Relaxed structures from a DFT study of these cases, among others:
- the reaction ScI* + F* + SiI4(g) → ScI2* + SiFI3(g) at a top Sc atom (originally bonded to 6 F) on ScF3(100) at its sixfold site
- the etch reaction ScF3(s) + 2 HI(g) → ScFI2(g) + 2 HF(g) of bulk ScF3 (Pm-3m)
- the reaction Sc* + 3 F* + 2 SiI4(g) → Sc vacancy + ScFI2(g) + 2 SiFI3(g) at a top Sc atom (originally bonded to 6 F) on ScF3(100) at its sixfold site
- a top Sc atom (originally bonded to 6 F) carrying 1 I (the surface has 1 F fewer) on ScF3(100) at its sixfold site
- a top Sc atom (originally bonded to 6 F) carrying 2 I (the surface has 2 F fewer) on ScF3(100) at its sixfold site
- the reaction Sc* + 3 F* → Sc vacancy + ScF3(g) at a top Sc atom (originally bonded to 6 F) on ScF3(100) at its sixfold site
- the reaction Sc* + 3 F* + 2 HI(g) → Sc vacancy + ScFI2(g) + 2 HF(g) at a top Sc atom (originally bonded to 6 F) on ScF3(100) at its sixfold site
- the reaction ScI* + F* + HI(g) → ScI2* + HF(g) at a top Sc atom (originally bonded to 6 F) on ScF3(100) at its sixfold site

They can include metastable forms and reference structures, such as a clean host or a free molecule. Learned potentials proposed many of the starting structures, and made any amorphous part.

A slab (F89ISc30), relaxed in r2SCAN+rVV10 with the first 35 atoms held:
120
Lattice="12.7155 0 0 0 12.7155 0 0 0 32.5" pbc="T T F"
F 8.837 1.39 6.002
F 1.21 3.934 6.002
F 6.298 6.477 6
F 11.379 9.02 6.001
F 3.749 11.561 6.002
Sc 8.912 1.263 7.825
Sc 1.282 3.806 7.824
Sc 6.368 6.349 7.822
Sc 11.455 8.892 7.823
Sc 3.825 11.435 7.824
F 10.866 0.598 7.906
F 0.639 1.844 7.917
F 3.237 3.141 7.907
F 5.725 4.387 7.915
F 8.323 5.684 7.906
F 10.812 6.931 7.918
F 0.694 8.227 7.903
F 3.183 9.474 7.919
F 5.78 10.771 7.904
F 8.268 12.017 7.918
F 4.487 0.663 8.087
F 6.963 1.904 8.101
F 9.573 3.205 8.089
F 12.049 4.447 8.099
F 1.943 5.748 8.091
F 4.419 6.989 8.096
F 7.029 8.292 8.088
F 9.506 9.533 8.1
F 12.117 10.835 8.087
F 1.877 12.076 8.102
Sc 0.005 0.001 8.293
Sc 5.091 2.544 8.293
Sc 10.177 5.087 8.293
Sc 2.548 7.63 8.292
Sc 7.634 10.173 8.293
F 8.995 1.145 9.977
F 1.338 3.671 9.976
F 6.434 6.24 9.973
F 11.514 8.761 9.973
F 3.91 11.313 9.973
F 12.615 0.186 10.202
F 5.002 2.679 10.206
F 10.108 5.229 10.209
F 2.474 7.786 10.205
F 7.545 10.304 10.21
Sc 8.912 1.263 11.932
Sc 1.286 3.805 11.931
F 1.924 5.723 11.948
Sc 6.369 6.346 11.928
Sc 11.453 8.892 11.927
F 12.084 10.811 11.933
Sc 3.822 11.433 11.926
F 1.908 12.079 11.913
F 4.467 0.628 12.003
F 6.994 1.899 11.953
F 9.555 3.176 11.994
F 12.085 4.44 11.992
F 4.454 6.988 11.988
F 7.004 8.263 12.017
F 9.535 9.523 11.987
F 3.182 3.165 12.208
F 5.737 4.446 12.193
F 8.271 5.716 12.209
F 10.824 6.994 12.226
F 0.636 8.261 12.214
F 3.189 9.535 12.208
F 5.72 10.803 12.238
F 8.283 12.076 12.191
Sc 0.013 12.702 12.242
F 10.813 0.63 12.262
F 0.648 1.905 12.252
Sc 5.1 2.53 12.269
Sc 10.186 5.076 12.274
Sc 2.552 7.617 12.266
Sc 7.638 10.165 12.274
F 8.746 1.431 13.986
F 1.245 4.043 13.984
F 6.285 6.473 13.992
F 11.382 9.089 13.993
F 3.68 11.596 13.992
F 5.156 2.419 14.223
F 10.251 4.937 14.226
F 2.611 7.487 14.218
F 7.727 10.077 14.23
F 0.171 12.421 14.18
F 10.808 0.578 15.745
F 0.697 1.88 15.768
Sc 8.931 1.262 15.895
Sc 1.283 3.791 15.89
Sc 6.369 6.346 15.908
Sc 11.449 8.91 15.907
Sc 3.799 11.441 15.905
F 3.142 3.148 16.141
F 5.75 4.469 16.114
F 8.239 5.687 16.092
F 10.853 7.018 16.062
F 0.602 8.268 16.096
F 3.2 9.559 16.093
F 5.68 10.809 16.062
Sc 0.001 0.007 16.239
F 7.013 8.193 16.248
F 8.333 12.107 16.185
F 4.437 0.565 16.279
F 7.067 1.861 16.261
F 9.585 3.084 16.317
F 12.147 4.366 16.302
F 1.909 5.642 16.28
F 4.515 6.956 16.288
F 9.599 9.506 16.314
F 12.091 10.767 16.313
F 1.939 12.045 16.343
Sc 5.11 2.518 16.375
Sc 10.198 5.066 16.374
Sc 2.551 7.604 16.366
Sc 7.632 10.163 16.376
F 5.07 2.631 18.196
F 10.124 5.267 18.185
F 2.476 7.753 18.184
F 7.49 10.24 18.194
I 12.33 0.722 18.837

A slab (F89ISc30), relaxed in r2SCAN+rVV10 with the first 35 atoms held:
120
Lattice="12.7155 0 0 0 12.7155 0 0 0 32.5" pbc="T T F"
F 8.837 1.39 6.002
F 1.21 3.934 6.002
F 6.298 6.477 6
F 11.379 9.02 6.001
F 3.749 11.561 6.002
Sc 8.912 1.263 7.825
Sc 1.282 3.806 7.824
Sc 6.368 6.349 7.822
Sc 11.455 8.892 7.823
Sc 3.825 11.435 7.824
F 10.866 0.598 7.906
F 0.639 1.844 7.917
F 3.237 3.141 7.907
F 5.725 4.387 7.915
F 8.323 5.684 7.906
F 10.812 6.931 7.918
F 0.694 8.227 7.903
F 3.183 9.474 7.919
F 5.78 10.771 7.904
F 8.268 12.017 7.918
F 4.487 0.663 8.087
F 6.963 1.904 8.101
F 9.573 3.205 8.089
F 12.049 4.447 8.099
F 1.943 5.748 8.091
F 4.419 6.989 8.096
F 7.029 8.292 8.088
F 9.506 9.533 8.1
F 12.117 10.835 8.087
F 1.877 12.076 8.102
Sc 0.005 0.001 8.293
Sc 5.091 2.544 8.293
Sc 10.177 5.087 8.293
Sc 2.548 7.63 8.292
Sc 7.634 10.173 8.293
F 8.988 1.146 9.977
F 1.319 3.679 9.996
F 6.409 6.243 9.972
F 11.504 8.743 9.974
F 3.89 11.312 9.975
F 12.638 0.201 10.198
F 5.027 2.672 10.206
F 10.131 5.242 10.207
F 2.482 7.794 10.206
F 7.554 10.312 10.209
F 12.04 10.83 11.841
Sc 8.909 1.269 11.93
F 1.871 5.743 11.922
Sc 6.358 6.346 11.928
Sc 11.452 8.902 11.926
Sc 3.82 11.423 11.928
F 4.422 0.632 11.998
F 6.984 1.856 11.983
F 9.503 3.197 11.989
Sc 1.277 3.806 11.972
F 12.054 4.397 12.041
F 4.432 6.946 12.017
F 6.952 8.28 12.008
F 9.52 9.487 11.998
F 1.889 12.033 11.976
F 10.823 0.672 12.23
F 0.68 1.876 12.245
F 3.195 3.193 12.196
F 5.769 4.43 12.206
F 8.274 5.765 12.15
F 0.644 8.311 12.217
F 3.225 9.514 12.212
F 5.732 10.84 12.227
F 8.317 12.068 12.204
Sc 0.001 12.699 12.219
Sc 5.092 2.525 12.268
Sc 10.175 5.089 12.266
F 10.86 6.996 12.252
Sc 2.539 7.608 12.269
Sc 7.636 10.164 12.27
F 8.841 1.42 14.003
F 1.287 4.075 13.993
F 6.321 6.47 13.997
F 11.42 9.19 13.999
F 3.705 11.556 13.996
F 5.189 2.362 14.214
F 10.108 5.003 14.216
F 2.572 7.469 14.226
F 7.723 10.058 14.225
F 12.671 12.254 14.158
F 0.601 1.817 15.185
Sc 8.891 1.304 15.918
Sc 1.214 3.658 15.927
Sc 6.347 6.338 15.915
Sc 11.47 8.997 15.913
Sc 3.797 11.383 15.905
F 3.122 3.066 15.991
F 10.834 7.109 16.044
Sc 0.045 0.108 16.103
F 10.797 0.635 16.119
F 12.074 4.379 16.08
F 5.733 4.45 16.079
F 0.596 8.304 16.118
F 3.181 9.513 16.134
F 5.677 10.775 16.054
F 8.309 12.124 16.123
F 8.211 5.721 16.198
F 1.909 12.031 16.231
F 4.428 0.51 16.304
F 7.035 1.855 16.293
F 9.522 3.14 16.312
Sc 10.193 5.127 16.347
F 1.86 5.549 16.308
F 4.486 6.925 16.286
F 6.988 8.2 16.262
F 9.612 9.567 16.313
Sc 5.055 2.499 16.351
Sc 2.506 7.513 16.37
Sc 7.633 10.166 16.361
F 12.097 10.871 16.442
F 4.99 2.657 18.171
F 10.268 5.275 18.167
F 2.446 7.687 18.189
F 7.528 10.301 18.182
I 0.618 1.877 18.326

A slab (F89ISc30), relaxed in r2SCAN+rVV10 with the first 35 atoms held:
120
Lattice="12.7155 0 0 0 12.7155 0 0 0 32.5" pbc="T T F"
F 8.837 1.39 6.002
F 1.21 3.934 6.002
F 6.298 6.477 6
F 11.379 9.02 6.001
F 3.749 11.561 6.002
Sc 8.912 1.263 7.825
Sc 1.282 3.806 7.824
Sc 6.368 6.349 7.822
Sc 11.455 8.892 7.823
Sc 3.825 11.435 7.824
F 10.866 0.598 7.906
F 0.639 1.844 7.917
F 3.237 3.141 7.907
F 5.725 4.387 7.915
F 8.323 5.684 7.906
F 10.812 6.931 7.918
F 0.694 8.227 7.903
F 3.183 9.474 7.919
F 5.78 10.771 7.904
F 8.268 12.017 7.918
F 4.487 0.663 8.087
F 6.963 1.904 8.101
F 9.573 3.205 8.089
F 12.049 4.447 8.099
F 1.943 5.748 8.091
F 4.419 6.989 8.096
F 7.029 8.292 8.088
F 9.506 9.533 8.1
F 12.117 10.835 8.087
F 1.877 12.076 8.102
Sc 0.005 0.001 8.293
Sc 5.091 2.544 8.293
Sc 10.177 5.087 8.293
Sc 2.548 7.63 8.292
Sc 7.634 10.173 8.293
F 8.986 1.181 9.982
F 1.37 3.78 9.977
F 6.444 6.242 9.974
F 11.538 8.863 9.997
F 3.878 11.349 9.975
F 12.594 0.022 10.206
F 5.012 2.662 10.211
F 10.072 5.14 10.207
F 2.453 7.713 10.21
F 7.556 10.304 10.204
Sc 8.91 1.274 11.936
F 0.704 1.879 11.941
Sc 1.277 3.804 11.933
Sc 6.368 6.355 11.929
Sc 3.827 11.435 11.93
F 4.401 0.655 12.039
F 6.979 1.863 12.009
F 12.067 4.393 12.024
F 4.436 6.933 11.957
F 10.873 6.96 12.017
F 6.96 8.286 12.016
Sc 11.457 8.892 11.975
F 9.528 9.514 12.009
F 1.888 12.017 12.024
F 9.504 3.199 12.079
F 1.858 5.727 12.139
Sc 0.012 0.01 12.237
F 10.828 0.681 12.218
F 3.197 3.233 12.223
F 5.782 4.436 12.191
F 8.279 5.769 12.224
F 0.673 8.323 12.219
F 3.251 9.517 12.153
F 12.052 10.832 12.185
F 5.74 10.866 12.181
F 8.321 12.077 12.173
Sc 5.092 2.542 12.277
Sc 10.184 5.096 12.274
Sc 2.559 7.622 12.274
Sc 7.642 10.175 12.266
F 8.844 1.368 14.009
F 1.123 3.658 14.016
F 6.254 6.486 13.996
F 11.288 8.721 13.997
F 3.748 11.508 14.007
F 0.216 0.382 14.182
F 5.153 2.433 14.234
F 10.28 5.117 14.234
F 2.721 7.551 14.222
F 7.636 10.128 14.217
F 12.107 10.896 15.201
Sc 8.915 1.336 15.924
Sc 1.23 3.717 15.936
Sc 6.354 6.384 15.913
Sc 11.509 9.048 15.934
Sc 3.825 11.421 15.923
F 0.662 8.337 15.96
F 3.11 3.107 16.123
F 5.743 4.491 16.123
F 1.889 5.589 16.139
F 8.235 5.771 16.123
F 9.604 9.607 16.129
F 5.696 10.832 16.142
Sc 12.688 12.591 16.128
F 10.813 0.666 16.168
F 9.559 3.188 16.199
F 6.99 8.238 16.243
F 3.217 9.56 16.23
F 1.931 12.067 16.225
F 8.308 12.172 16.157
F 4.438 0.564 16.284
F 7.059 1.915 16.297
F 12.125 4.403 16.286
F 4.503 6.961 16.338
F 10.893 7.143 16.284
Sc 5.088 2.54 16.374
Sc 10.207 5.195 16.382
Sc 2.526 7.581 16.352
Sc 7.668 10.2 16.36
F 0.616 1.838 16.459
F 5.013 2.644 18.198
F 10.101 5.127 18.204
F 2.343 7.568 18.17
F 7.644 10.259 18.188
I 12.121 10.809 18.342

A slab (F89ISc30), relaxed in r2SCAN+rVV10 with the first 35 atoms held:
120
Lattice="12.7155 0 0 0 12.7155 0 0 0 32.5" pbc="T T F"
F 8.837 1.39 6.002
F 1.21 3.934 6.002
F 6.298 6.477 6
F 11.379 9.02 6.001
F 3.749 11.561 6.002
Sc 8.912 1.263 7.825
Sc 1.282 3.806 7.824
Sc 6.368 6.349 7.822
Sc 11.455 8.892 7.823
Sc 3.825 11.435 7.824
F 10.866 0.598 7.906
F 0.639 1.844 7.917
F 3.237 3.141 7.907
F 5.725 4.387 7.915
F 8.323 5.684 7.906
F 10.812 6.931 7.918
F 0.694 8.227 7.903
F 3.183 9.474 7.919
F 5.78 10.771 7.904
F 8.268 12.017 7.918
F 4.487 0.663 8.087
F 6.963 1.904 8.101
F 9.573 3.205 8.089
F 12.049 4.447 8.099
F 1.943 5.748 8.091
F 4.419 6.989 8.096
F 7.029 8.292 8.088
F 9.506 9.533 8.1
F 12.117 10.835 8.087
F 1.877 12.076 8.102
Sc 0.005 0.001 8.293
Sc 5.091 2.544 8.293
Sc 10.177 5.087 8.293
Sc 2.548 7.63 8.292
Sc 7.634 10.173 8.293
F 8.966 1.165 9.995
F 1.332 3.684 9.981
F 6.43 6.279 9.976
F 11.584 8.788 9.966
F 3.87 11.352 9.995
F 12.657 0.129 10.21
F 4.939 2.669 10.199
F 10.103 5.188 10.21
F 2.456 7.759 10.207
F 7.545 10.297 10.203
F 7.003 1.999 11.848
F 9.562 9.624 11.774
Sc 1.288 3.809 11.934
Sc 6.359 6.351 11.93
Sc 11.434 8.905 11.912
F 1.929 12.169 11.931
Sc 8.893 1.273 11.97
F 12.116 4.536 12.025
F 1.996 5.696 11.983
F 4.472 7.077 12.023
Sc 3.819 11.438 11.972
F 10.784 0.539 12.127
F 4.55 0.608 12.084
F 9.644 3.152 12.089
F 5.639 4.488 12.132
F 10.724 7.035 12.147
F 7.073 8.24 12.078
F 5.71 10.707 12.088
F 12.158 10.791 12.075
F 0.546 1.945 12.234
Sc 5.106 2.537 12.249
F 3.153 3.09 12.22
F 8.236 5.637 12.195
F 0.591 8.192 12.234
F 3.101 9.555 12.196
Sc 7.651 10.166 12.236
F 8.192 12.094 12.242
Sc 0.015 0.002 12.251
Sc 10.183 5.089 12.269
Sc 2.534 7.628 12.26
F 8.523 1.452 13.983
F 1.263 3.959 14.009
F 6.292 6.414 14.01
F 11.248 9.026 13.997
F 3.689 11.529 14.032
F 8.337 9.832 14.108
F 5.272 2.539 14.202
F 10.277 5.109 14.225
F 2.564 7.475 14.217
F 0.379 12.545 14.219
F 6.086 10.667 14.703
F 10.804 0.733 14.785
Sc 4.464 11.229 15.833
Sc 9.114 1.249 15.865
Sc 1.368 3.831 15.916
Sc 6.385 6.319 15.921
Sc 11.395 8.968 15.907
F 3.622 9.417 15.94
Sc 12.282 0.193 16.036
F 4.935 0.44 15.985
Sc 7.628 10.17 15.957
F 8.404 12.035 16.036
F 0.432 2.034 16.114
F 3.194 3.059 16.079
F 9.738 3.129 16.109
F 0.596 8.446 16.077
F 11.766 10.937 16.139
F 5.838 4.437 16.204
F 8.278 5.755 16.155
F 10.857 7.093 16.181
F 7.001 8.24 16.195
Sc 5.257 2.44 16.324
F 12.249 4.555 16.272
F 2.003 5.674 16.296
F 4.531 6.888 16.332
Sc 2.588 7.676 16.326
F 7.269 1.897 16.378
Sc 10.257 5.1 16.355
F 9.506 9.489 16.51
F 6.037 10.726 17.105
F 10.672 0.674 17.176
I 2.029 12.038 17.428
F 5.001 2.43 18.135
F 2.456 7.877 18.138
F 10.173 5.132 18.185

A slab (F88I2Sc30), relaxed in r2SCAN+rVV10 with the first 35 atoms held:
120
Lattice="12.7155 0 0 0 12.7155 0 0 0 32.5" pbc="T T F"
F 8.837 1.39 6.002
F 1.21 3.934 6.002
F 6.298 6.477 6
F 11.379 9.02 6.001
F 3.749 11.561 6.002
Sc 8.912 1.263 7.825
Sc 1.282 3.806 7.824
Sc 6.368 6.349 7.822
Sc 11.455 8.892 7.823
Sc 3.825 11.435 7.824
F 10.866 0.598 7.906
F 0.639 1.844 7.917
F 3.237 3.141 7.907
F 5.725 4.387 7.915
F 8.323 5.684 7.906
F 10.812 6.931 7.918
F 0.694 8.227 7.903
F 3.183 9.474 7.919
F 5.78 10.771 7.904
F 8.268 12.017 7.918
F 4.487 0.663 8.087
F 6.963 1.904 8.101
F 9.573 3.205 8.089
F 12.049 4.447 8.099
F 1.943 5.748 8.091
F 4.419 6.989 8.096
F 7.029 8.292 8.088
F 9.506 9.533 8.1
F 12.117 10.835 8.087
F 1.877 12.076 8.102
Sc 0.005 0.001 8.293
Sc 5.091 2.544 8.293
Sc 10.177 5.087 8.293
Sc 2.548 7.63 8.292
Sc 7.634 10.173 8.293
F 9.002 1.157 10.004
F 1.342 3.679 9.974
F 6.439 6.277 9.976
F 11.595 8.802 9.964
F 3.872 11.344 9.991
F 12.606 0.133 10.213
F 4.948 2.674 10.198
F 10.082 5.187 10.208
F 2.451 7.776 10.205
F 7.545 10.295 10.202
F 9.526 9.516 11.763
F 6.971 1.884 11.865
Sc 1.284 3.811 11.925
Sc 6.356 6.349 11.929
Sc 11.433 8.902 11.91
F 1.889 12.053 11.909
Sc 8.898 1.267 11.977
F 12.074 4.426 11.995
F 1.884 5.733 11.961
F 4.433 6.967 11.995
Sc 3.82 11.434 11.968
F 4.435 0.644 12.069
F 9.535 3.187 12.085
F 5.752 4.446 12.129
F 10.836 6.994 12.116
F 6.96 8.275 12.083
F 5.75 10.829 12.083
F 12.049 10.824 12.09
F 0.657 1.907 12.217
Sc 5.102 2.534 12.249
F 3.185 3.198 12.225
F 8.267 5.748 12.216
F 0.626 8.3 12.247
F 3.215 9.515 12.205
Sc 7.65 10.161 12.236
F 8.299 12.056 12.231
F 10.822 0.652 12.265
Sc 10.181 5.089 12.266
Sc 2.534 7.626 12.257
Sc 0.019 12.713 12.251
F 8.559 1.413 13.991
F 1.221 3.981 13.996
F 6.247 6.407 14.01
F 11.218 8.975 13.993
F 3.676 11.533 14.024
F 8.334 9.809 14.103
F 5.251 2.533 14.2
F 10.303 5.132 14.218
F 2.569 7.437 14.209
F 0.376 12.554 14.22
F 6.062 10.592 14.687
F 10.782 0.639 15.143
Sc 4.464 11.206 15.82
Sc 8.986 1.258 15.918
Sc 1.328 3.832 15.903
Sc 6.356 6.301 15.92
Sc 11.387 8.932 15.902
F 3.593 9.406 15.902
Sc 7.615 10.141 15.95
F 4.91 0.427 15.955
F 3.159 3.07 16.042
F 9.64 3.14 16.023
F 0.586 8.389 16.048
F 8.292 12.036 15.988
Sc 12.451 0.108 16.116
F 0.518 1.983 16.075
F 8.249 5.737 16.118
F 11.89 10.862 16.11
F 5.789 4.428 16.217
F 10.834 7.066 16.222
F 6.996 8.212 16.207
Sc 5.17 2.438 16.324
F 12.201 4.491 16.289
Sc 10.216 5.075 16.35
F 1.965 5.668 16.307
F 4.511 6.88 16.342
Sc 2.572 7.664 16.32
F 7.171 1.922 16.393
F 9.513 9.511 16.492
F 6.021 10.704 17.094
I 2.126 11.989 17.527
F 4.892 2.399 18.132
F 2.443 7.9 18.127
F 10.089 5.066 18.176
I 10.651 0.666 18.326

A slab (F88I2Sc30), relaxed in r2SCAN+rVV10 with the first 35 atoms held:
120
Lattice="12.7155 0 0 0 12.7155 0 0 0 32.5" pbc="T T F"
F 8.837 1.39 6.002
F 1.21 3.934 6.002
F 6.298 6.477 6
F 11.379 9.02 6.001
F 3.749 11.561 6.002
Sc 8.912 1.263 7.825
Sc 1.282 3.806 7.824
Sc 6.368 6.349 7.822
Sc 11.455 8.892 7.823
Sc 3.825 11.435 7.824
F 10.866 0.598 7.906
F 0.639 1.844 7.917
F 3.237 3.141 7.907
F 5.725 4.387 7.915
F 8.323 5.684 7.906
F 10.812 6.931 7.918
F 0.694 8.227 7.903
F 3.183 9.474 7.919
F 5.78 10.771 7.904
F 8.268 12.017 7.918
F 4.487 0.663 8.087
F 6.963 1.904 8.101
F 9.573 3.205 8.089
F 12.049 4.447 8.099
F 1.943 5.748 8.091
F 4.419 6.989 8.096
F 7.029 8.292 8.088
F 9.506 9.533 8.1
F 12.117 10.835 8.087
F 1.877 12.076 8.102
Sc 0.005 0.001 8.293
Sc 5.091 2.544 8.293
Sc 10.177 5.087 8.293
Sc 2.548 7.63 8.292
Sc 7.634 10.173 8.293
F 9.01 1.156 9.992
F 1.362 3.667 9.971
F 6.446 6.244 9.967
F 11.55 8.818 9.965
F 3.93 11.322 9.991
F 12.603 0.135 10.212
F 4.937 2.677 10.199
F 10.076 5.196 10.203
F 2.469 7.785 10.204
F 7.515 10.312 10.209
F 6.964 1.862 11.838
Sc 1.293 3.804 11.92
F 12.08 4.398 11.948
Sc 6.377 6.348 11.921
Sc 11.452 8.889 11.916
F 9.527 9.494 11.945
Sc 3.816 11.434 11.947
F 1.886 12.034 11.868
Sc 8.899 1.262 11.964
F 1.887 5.73 11.952
F 4.444 6.951 11.98
F 6.963 8.276 11.986
F 4.427 0.639 12.064
F 9.531 3.184 12.057
F 5.777 4.439 12.145
F 10.87 6.977 12.106
F 12.051 10.822 12.083
F 0.684 1.892 12.22
F 3.195 3.203 12.243
F 8.29 5.754 12.228
F 0.653 8.306 12.214
F 3.233 9.516 12.217
F 8.321 12.049 12.195
F 10.832 0.66 12.261
Sc 5.112 2.536 12.251
Sc 10.196 5.075 12.259
Sc 2.555 7.614 12.257
Sc 7.639 10.158 12.272
F 5.725 10.841 12.314
Sc 0.02 12.709 12.251
F 8.54 1.439 13.964
F 1.183 3.986 13.987
F 6.275 6.467 13.988
F 11.319 8.933 13.985
F 3.543 11.592 14.011
F 5.257 2.525 14.201
F 10.373 5.08 14.202
F 2.583 7.417 14.204
F 7.781 9.933 14.213
F 0.395 12.538 14.221
F 10.762 0.655 15.104
Sc 8.942 1.246 15.895
Sc 1.304 3.813 15.893
Sc 6.403 6.344 15.902
Sc 11.482 8.878 15.893
F 3.296 9.509 15.904
Sc 3.949 11.39 15.889
F 8.346 12.046 15.936
F 4.589 0.546 16.016
F 0.546 1.936 16.035
F 3.148 3.106 16.036
F 9.597 3.132 16.02
F 8.285 5.724 16.01
F 5.769 10.738 16.018
Sc 12.379 0.107 16.103
F 0.657 8.343 16.099
F 11.969 10.836 16.071
F 5.794 4.474 16.211
F 10.926 7.006 16.183
Sc 5.148 2.508 16.338
F 12.187 4.42 16.342
Sc 10.216 5.051 16.338
F 1.946 5.644 16.302
F 4.539 6.942 16.262
Sc 2.598 7.617 16.334
F 7.04 8.176 16.324
F 7.104 1.866 16.363
F 9.652 9.442 16.385
Sc 7.725 10.138 16.355
I 1.938 12.043 17.81
F 4.894 2.493 18.148
F 2.547 7.833 18.149
F 10.027 5.081 18.157
F 7.566 10.377 18.16
I 10.621 0.67 18.3

A slab (F88I2Sc30), relaxed in r2SCAN+rVV10 with the first 35 atoms held:
120
Lattice="12.7155 0 0 0 12.7155 0 0 0 32.5" pbc="T T F"
F 8.837 1.39 6.002
F 1.21 3.934 6.002
F 6.298 6.477 6
F 11.379 9.02 6.001
F 3.749 11.561 6.002
Sc 8.912 1.263 7.825
Sc 1.282 3.806 7.824
Sc 6.368 6.349 7.822
Sc 11.455 8.892 7.823
Sc 3.825 11.435 7.824
F 10.866 0.598 7.906
F 0.639 1.844 7.917
F 3.237 3.141 7.907
F 5.725 4.387 7.915
F 8.323 5.684 7.906
F 10.812 6.931 7.918
F 0.694 8.227 7.903
F 3.183 9.474 7.919
F 5.78 10.771 7.904
F 8.268 12.017 7.918
F 4.487 0.663 8.087
F 6.963 1.904 8.101
F 9.573 3.205 8.089
F 12.049 4.447 8.099
F 1.943 5.748 8.091
F 4.419 6.989 8.096
F 7.029 8.292 8.088
F 9.506 9.533 8.1
F 12.117 10.835 8.087
F 1.877 12.076 8.102
Sc 0.005 0.001 8.293
Sc 5.091 2.544 8.293
Sc 10.177 5.087 8.293
Sc 2.548 7.63 8.292
Sc 7.634 10.173 8.293
F 9.007 1.175 9.974
F 1.363 3.775 9.988
F 6.423 6.24 9.97
F 11.536 8.879 9.995
F 3.852 11.342 9.968
F 12.617 0.02 10.22
F 5.004 2.705 10.204
F 10.075 5.101 10.201
F 2.468 7.719 10.214
F 7.58 10.306 10.203
Sc 8.908 1.274 11.925
F 6.978 1.857 11.938
Sc 1.283 3.805 11.949
Sc 6.369 6.361 11.923
F 10.889 6.945 11.947
Sc 3.827 11.448 11.92
F 4.385 0.673 11.974
F 0.717 1.873 11.985
F 4.434 6.932 11.98
F 6.949 8.296 11.992
Sc 11.455 8.884 11.972
F 9.526 9.503 12.041
F 9.5 3.195 12.089
F 12.066 4.384 12.055
F 5.744 10.883 12.132
F 1.882 12.009 12.081
F 10.829 0.691 12.236
F 3.209 3.247 12.237
F 5.793 4.441 12.218
F 1.853 5.737 12.151
F 8.283 5.783 12.169
F 0.679 8.344 12.214
F 3.26 9.529 12.181
F 12.036 10.833 12.21
F 8.334 12.073 12.165
Sc 0.008 0.012 12.268
Sc 5.102 2.544 12.259
Sc 10.181 5.096 12.263
Sc 2.561 7.633 12.283
Sc 7.638 10.178 12.262
F 8.772 1.359 13.994
F 1.148 3.675 14.024
F 6.316 6.52 13.99
F 11.274 8.575 13.978
F 3.842 11.589 13.989
F 0.172 0.369 14.246
F 5.244 2.354 14.204
F 10.169 5.156 14.218
F 2.723 7.569 14.234
F 7.579 10.144 14.212
F 12.078 10.75 15.124
Sc 8.904 1.308 15.903
F 3.193 3.246 15.874
Sc 1.327 3.941 15.934
Sc 6.377 6.401 15.907
Sc 11.472 8.935 15.913
Sc 3.844 11.5 15.902
F 5.771 4.509 16.029
F 12.166 4.573 16.038
F 0.661 8.3 15.961
F 10.771 0.524 16.069
F 9.623 3.132 16.145
F 9.586 9.59 16.051
F 1.883 11.96 16.106
Sc 12.608 12.366 16.131
F 8.232 5.754 16.225
F 6.999 8.253 16.238
F 3.277 9.625 16.163
F 5.702 10.897 16.185
F 8.271 12.167 16.157
F 4.376 0.64 16.317
F 7.071 1.933 16.34
Sc 5.097 2.588 16.327
F 1.978 5.73 16.273
F 4.535 6.997 16.343
F 10.833 7.093 16.334
Sc 10.207 5.136 16.364
Sc 2.582 7.71 16.375
Sc 7.662 10.202 16.356
I 0.666 1.926 17.839
F 4.92 2.791 18.136
F 10.245 4.957 18.183
F 2.431 7.806 18.193
F 7.691 10.237 18.185
I 12.058 10.599 18.321
